Relaxed crystal structures

Rb3As2I9 (P-3m1), relaxed in r2SCAN+rVV10:
{"group": "P-3m1", "cell": {"a": 8.092, "c": 9.976}, "sites": [["Rb", "1a", 0, 0, 0], ["Rb", "2d", "1/3", "2/3", 0.3191], ["As", "2d", "1/3", "2/3", 0.8112], ["I", "3e", 0.5, 0, 0], ["I", "6i", 0.1689, 0.8311, 0.6659]]}

Cs3Bi2Cl9 (R3m), relaxed in r2SCAN+rVV10:
{"group": "R3m", "cell": {"a": 7.464, "c": 28.087}, "sites": [["Cs", "3a", 0, 0, 0], ["Cs", "3a", 0, 0, 0.2254], ["Cs", "3a", 0, 0, 0.78], ["Bi", "3a", 0, 0, 0.3823], ["Bi", "3a", 0, 0, 0.5153], ["Cl", "9b", 0.1684, 0.8316, 0.3331], ["Cl", "9b", 0.8291, 0.1709, 0.4484], ["Cl", "9b", 0.1756, 0.8244, 0.5592]]}

Fr3Bi2Cl9 (R3m), relaxed in r2SCAN+rVV10:
{"group": "R3m", "cell": {"a": 7.532, "c": 28.314}, "sites": [["Fr", "3a", 0, 0, 0], ["Fr", "3a", 0, 0, 0.2246], ["Fr", "3a", 0, 0, 0.7792], ["Bi", "3a", 0, 0, 0.3821], ["Bi", "3a", 0, 0, 0.5147], ["Cl", "9b", 0.1672, 0.8328, 0.3333], ["Cl", "9b", 0.831, 0.169, 0.448], ["Cl", "9b", 0.1738, 0.8262, 0.5587]]}

Cs3Bi2F9 (R-3m), relaxed in r2SCAN+rVV10:
{"group": "R-3m", "cell": {"a": 7.832, "c": 19.586}, "sites": [["Cs", "9e", 0.5, 0, 0], ["Bi", "6c", 0, 0, 0.1269], ["F", "9d", 0.5, 0, 0.5], ["F", "18h", 0.1276, 0.8724, 0.0626]]}

Cs3Bi2Cl9 (R-3m), relaxed in r2SCAN+rVV10:
{"group": "R-3m", "cell": {"a": 7.54, "c": 27.462}, "sites": [["Cs", "3a", 0, 0, 0], ["Cs", "6c", 0, 0, 0.2196], ["Bi", "6c", 0, 0, 0.3992], ["Cl", "9e", 0.5, 0, 0], ["Cl", "18h", 0.8265, 0.1735, 0.445]]}
